Relaxed surfaces of Zn9Mn3P8O32 (P-1)

Miller indices refer to the conventional cell with roughly a = 5.1 Å, b = 11.6 Å, c = 11.6 Å, alpha = 96.9°, beta = 93.2°, gamma = 93.5°. A slab's termination, or an adsorbate's site, needn't be the most stable one. Unless it was free, the lattice is the bulk crystal's, which may come from another functional.

A (111) slab (9 Mn, 96 O, 24 P and 27 Zn atoms, net moment 15 μB), relaxed in r2SCAN+U with the first 52 atoms held:
156
Lattice="12.7498 0 0 1.2582 12.6998 0 0 0 27.3786" pbc="T T F"
O 12.717 1.572 12.129
O 2.182 6.19 12.134
O 9.166 12.48 12.11
O 6.979 7.813 12.178
O 4.765 0.188 12.415
O 11.736 6.584 12.382
O 1.284 11.076 12.417
O 7.013 4.764 12.457
P 3.335 0.77 12.609
P 7.466 3.287 12.639
P 10.311 7.181 12.566
P 1.715 9.593 12.606
Zn 10.472 2.201 12.901
Zn 2.566 3.874 12.893
Zn 4.713 8.457 12.923
Zn 9.559 10.257 12.867
O 3.437 2.157 13.296
O 8.861 3.254 13.317
O 10.425 8.544 13.295
O 3.108 9.546 13.289
O 9.416 6.268 13.423
O 6.504 2.479 13.524
O 13.489 8.818 13.508
O 3.721 12.575 13.507
Mn 0.218 0.212 13.689
Mn 6.593 0.212 13.689
Mn 0.847 6.562 13.689
Zn 7.222 6.562 13.689
O 10.723 0.549 13.871
O 0.955 4.306 13.871
O 7.941 10.645 13.854
O 5.029 6.856 13.955
O 11.337 3.577 14.09
O 4.02 4.58 14.084
O 5.584 9.87 14.062
O 11.008 10.967 14.083
Zn 4.886 2.866 14.511
Zn 9.732 4.667 14.456
Zn 11.879 9.249 14.486
Zn 3.973 10.922 14.477
P 6.979 9.837 14.739
P 12.729 3.531 14.773
P 4.134 5.943 14.812
P 11.11 12.354 14.769
O 7.432 8.36 14.922
O 8.422 0.236 14.963
O 0.411 2.048 14.962
O 2.709 6.54 14.997
O 7.466 5.311 15.201
O 12.262 6.934 15.245
O 1.728 11.552 15.249
O 5.279 0.643 15.269
O 4.818 3.991 7.917
O 10.798 4.469 7.896
O 11.824 10.392 7.871
O 5.075 10.699 7.937
O 2.405 0.159 8.489
O 6.799 2.366 8.518
O 9.34 6.588 8.473
O 0.977 8.684 8.495
P 5.503 3.032 8.912
P 9.903 5.242 8.884
P 12.455 9.41 8.872
P 4.19 11.506 8.907
Zn 12.246 4.208 9.25
Zn 4.726 5.471 9.242
Zn 11.723 11.853 9.214
O 8.718 4.327 9.345
O 11.404 8.326 9.312
Zn 6.533 10.462 9.281
O 4.489 1.917 9.351
O 2.968 10.624 9.353
Mn 2.773 8.539 9.539
Mn 2.39 1.957 9.555
Mn 8.582 2.221 9.585
Zn 9.383 8.242 9.569
O 8.881 0.051 9.782
O 0.263 2.537 9.793
O 3.14 6.393 9.791
O 7.355 8.822 9.86
O 12.028 0.263 10.012
O 0.781 5.646 10.028
O 6.29 6.578 10.012
O 7.794 11.944 9.988
O 10.857 5.339 10.13
O 12.653 10.335 10.128
O 5.658 3.966 10.167
O 5.13 11.59 10.163
Zn 12.037 6.887 10.44
Zn 5.036 0.448 10.461
Zn 7.324 4.963 10.504
Zn 1.569 11.327 10.469
P 12.116 1.643 10.726
P 2.168 5.584 10.731
P 9.179 11.9 10.695
O 2.607 4.108 10.849
P 6.411 7.932 10.764
O 9.648 10.439 10.807
O 10.693 2.237 10.851
O 5.009 8.566 10.883
O 2.624 0.966 11.291
O 7.607 2.578 11.312
O 9.602 7.402 11.26
O 1.825 8.871 11.284
O 12.62 4.252 16.094
O 4.843 5.721 16.119
O 6.837 10.546 16.067
O 11.821 12.158 16.087
O 9.436 4.558 16.496
O 11.838 9.015 16.529
O 3.752 10.887 16.527
O 4.797 2.685 16.572
P 8.034 5.192 16.614
P 12.276 7.539 16.648
P 5.265 1.223 16.684
P 2.329 11.481 16.652
Zn 12.876 1.796 16.909
Zn 2.408 6.237 16.938
Zn 7.121 8.161 16.874
Zn 9.409 12.676 16.917
O 9.315 1.533 17.215
O 3.588 7.784 17.249
O 8.787 9.157 17.212
O 1.792 2.789 17.25
O 1.159 0.161 17.367
O 6.651 1.18 17.391
O 8.154 6.545 17.367
O 0.914 7.477 17.351
O 7.089 4.302 17.519
O 4.306 0.373 17.597
O 11.305 6.731 17.588
O 1.432 10.587 17.586
Mn 11.672 4.584 17.84
Zn 5.061 4.882 17.809
Mn 5.863 10.902 17.794
Mn 12.055 11.166 17.823
O 11.476 2.5 18.025
O 5.727 8.796 18.034
O 9.956 11.206 18.028
Zn 7.912 2.661 18.097
O 3.041 4.798 18.067
Zn 9.719 7.652 18.136
Zn 2.198 8.915 18.129
Zn 2.722 1.271 18.164
P 10.255 1.617 18.471
P 1.99 3.713 18.506
P 4.542 7.881 18.495
P 8.942 10.092 18.467
O 10.782 0.265 18.89
O 0.718 4.439 18.884
O 5.105 6.536 18.906
O 7.646 10.757 18.861
O 9.37 2.424 19.442
O 2.621 2.731 19.507
O 3.647 8.655 19.482
O 9.627 9.133 19.462
